Relaxed surfaces of Sn3SeS2 (Pnma)

Miller indices refer to the conventional cell with roughly a = 11.3 Å, b = 4.0 Å, c = 13.5 Å. A slab's termination, or an adsorbate's site, needn't be the most stable one. Unless it was free, the lattice is the bulk crystal's, which may come from another functional.

A (100) slab (8 S, 4 Se and 12 Sn atoms), relaxed in r2SCAN+rVV10:
24
Lattice="4.0077 0 0 0 13.5188 0 0 0 22.9678" pbc="T T F"
Sn 1.002 2.67 7.155
Sn 1.002 7.333 7.229
Sn 1.002 11.805 7.213
Se 3.006 4.563 7.4
S 3.006 0.004 7.555
S 3.006 9.039 7.625
S 1.002 2.284 9.716
S 1.002 6.785 9.77
Se 1.002 11.306 9.879
Sn 3.006 0.573 10.112
Sn 3.006 5.055 10.085
Sn 3.006 9.439 10.183
Sn 1.002 4.08 12.785
Sn 1.002 8.464 12.883
Sn 1.002 12.946 12.856
Se 3.006 2.213 13.089
S 3.006 6.734 13.198
S 3.006 11.235 13.252
S 1.002 4.48 15.343
S 1.002 13.515 15.413
Se 1.002 8.956 15.568
Sn 3.006 6.186 15.738
Sn 3.006 1.714 15.755
Sn 3.006 10.848 15.813
